Relaxed surfaces of CuSbAs2 (I-42d)

Miller indices refer to the conventional cell with roughly a = 5.8 Å, c = 11.8 Å. A slab's termination, or an adsorbate's site, needn't be the most stable one. Unless it was free, the lattice is the bulk crystal's, which may come from another functional.

A (112) slab (16 As, 8 Cu and 8 Sb atoms), relaxed in r2SCAN+rVV10 with the first 16 atoms held:
32
Lattice="7.0676 0 0 0 8.1236 0 0 0 25.2297" pbc="T T F"
As 2.453 3.883 10.464
As 5.987 6.272 10.464
As 2.248 0.179 10.757
As 5.781 1.852 10.757
Cu 0 0 11.442
Cu 3.534 2.031 11.442
Sb 0 4.062 11.442
Sb 3.534 6.093 11.442
As 3.653 2.21 13.788
As 0.119 7.944 13.788
As 6.981 4.241 14.081
As 3.447 5.913 14.081
Sb 4.733 0 14.766
Sb 1.2 2.031 14.766
Cu 4.733 4.062 14.766
Cu 1.2 6.093 14.766
As 1.177 2.145 7.128
As 4.711 8.01 7.128
As 4.517 4.279 7.539
As 0.983 5.875 7.539
Sb 5.798 2.086 8.127
Cu 2.284 4.012 8.132
Cu 5.818 6.143 8.132
Sb 2.264 8.069 8.127
As 4.732 4.083 17.119
As 1.198 6.072 17.119
As 4.71 0.118 17.393
As 1.176 1.913 17.393
Cu 5.923 2.119 17.482
Cu 2.389 8.035 17.482
Sb 2.4 4.085 18.377
Sb 5.934 6.07 18.377

A (001) slab (24 As, 12 Cu and 12 Sb atoms), relaxed in r2SCAN+rVV10:
48
Lattice="5.7442 0 0 0 11.4884 0 0 0 31.6317" pbc="T T F"
As 0.937 5.005 7.66
As 4.797 6.483 7.663
Sb 5.399 2.78 8.377
Sb 0.342 8.704 8.377
Cu 2.866 5.744 8.795
Cu 2.883 0.006 9.235
As 1.515 1.667 9.953
As 4.237 9.823 9.959
As 3.971 4.151 10.112
As 1.765 7.335 10.117
Sb 0.008 0.001 11.37
Sb 5.737 5.744 11.381
Cu 2.759 2.829 11.588
Cu 2.985 8.659 11.586
As 4.31 1.668 12.884
As 1.449 9.825 12.893
As 1.345 4.097 12.952
As 4.386 7.39 12.96
Sb 2.889 0.001 14.354
Cu 5.697 2.849 14.387
Sb 2.856 5.746 14.359
Cu 0.048 8.642 14.378
As 1.199 1.427 15.803
As 4.522 4.308 15.816
As 1.199 7.19 15.828
As 4.565 10.052 15.816
Cu 5.697 5.767 17.245
Sb 2.856 2.871 17.273
Sb 2.889 8.615 17.278
Cu 0.048 11.463 17.253
As 4.386 1.226 18.672
As 1.345 4.519 18.68
As 4.31 6.948 18.748
As 1.449 10.28 18.739
Cu 2.759 5.787 20.043
Cu 2.985 11.446 20.046
Sb 5.737 2.872 20.251
Sb 0.008 8.615 20.261
As 1.765 1.281 21.515
As 3.971 4.465 21.52
As 1.515 6.949 21.679
As 4.237 10.281 21.673
Cu 2.883 8.611 22.396
Cu 2.866 2.873 22.837
Sb 5.399 5.836 23.255
Sb 0.342 11.401 23.255
As 4.797 2.134 23.968
As 0.937 3.612 23.972

A (111) slab (24 As, 12 Cu and 12 Sb atoms), relaxed in r2SCAN+rVV10 with the first 19 atoms held:
48
Lattice="8.1236 0 0 -4.0618 12.2602 0 0 0 25.4672" pbc="T T F"
Cu 0 6.803 10.662
Sb 4.062 6.803 10.662
As 4.241 2.097 10.972
As -0.179 1.978 11.311
Sb 2.031 3.401 11.621
Cu 6.093 3.401 11.621
As -2.21 10.955 11.93
As 2.21 10.837 12.269
Cu 0 0 12.579
Sb 4.062 0 12.579
As 0.179 7.554 12.889
As 3.883 7.435 13.227
Sb -2.031 8.859 13.537
Cu 2.031 8.859 13.537
As 5.913 4.152 13.847
As 2.21 4.034 14.185
Sb 0 5.457 14.495
Cu 4.062 5.457 14.495
As 0.179 0.751 14.805
As 0.046 3.358 7.134
Sb 6.12 4.968 7.689
As 4.114 3.336 7.796
Cu 2.015 4.166 8.086
As 1.915 12.223 8.081
As -1.835 12.142 8.565
Sb 0.039 1.304 8.768
Cu 4.105 1.256 8.799
As 4.152 8.857 9.035
As -0.224 8.749 9.415
Cu -2.082 10.157 9.734
Sb 1.948 10.155 9.721
As 1.829 5.475 9.997
As 6.261 5.345 10.327
As 3.864 0.67 15.153
Cu 2.019 2.092 15.501
Sb 6.104 2.102 15.503
As 2.063 9.502 15.799
Cu 0.106 10.747 15.859
As -1.916 9.579 16.069
Sb 4.046 11.061 16.649
As 4.053 6.133 16.728
Cu -2.099 7.37 16.788
As -0.107 6.156 17.02
As 2.038 3.011 17.607
Sb 2.082 7.61 17.663
Cu -0.036 3.932 17.759
As 6.147 2.651 18.044
Sb 4.094 4.251 18.599

A (211) slab (20 As, 10 Cu and 10 Sb atoms), relaxed in r2SCAN+rVV10 with the first 14 atoms held:
40
Lattice="7.0676 0 0 0.0647 10.7675 0 0 0 26.3949" pbc="T T F"
As 5.814 3.15 11.436
Sb 0.065 9.235 11.529
As 4.679 10.208 11.731
Cu 5.933 5.391 12.156
As 3.685 6.092 12.248
Cu 4.733 1.546 12.783
As 2.486 2.112 13.207
Sb 3.599 8.469 13.41
As 1.145 9.307 13.944
Sb 2.399 4.625 14.036
As 7.013 5.598 14.239
Cu 1.2 0.78 14.663
As 6.02 1.482 14.756
Cu 0.065 7.703 15.29
As 5.644 4.796 7.218
As 4.38 0.795 7.787
Cu 0.63 4.156 7.929
Sb 5.93 7.217 8.328
Cu 6.326 0.136 8.786
Sb 4.776 3.038 8.969
As 3.536 7.836 9.145
As 2.364 4.103 9.384
Cu 3.787 10.097 9.539
As 1.423 10.703 9.744
Cu 2.373 6.254 10.327
As 0.066 6.738 10.657
Sb 1.193 2.328 10.917
As 4.927 8.282 15.689
Sb 5.95 3.865 15.952
As 3.482 4.7 16.494
Sb 4.726 0.001 16.599
As 2.19 0.816 16.811
Cu 3.722 6.947 17.16
As 1.461 7.628 17.163
Cu 2.024 3.085 17.346
As 7.054 3.766 18.294
Sb 1.474 9.79 18.65
As 5.085 7.602 18.991
As 5.812 9.947 18.975
Sb 0.321 6.283 19.102
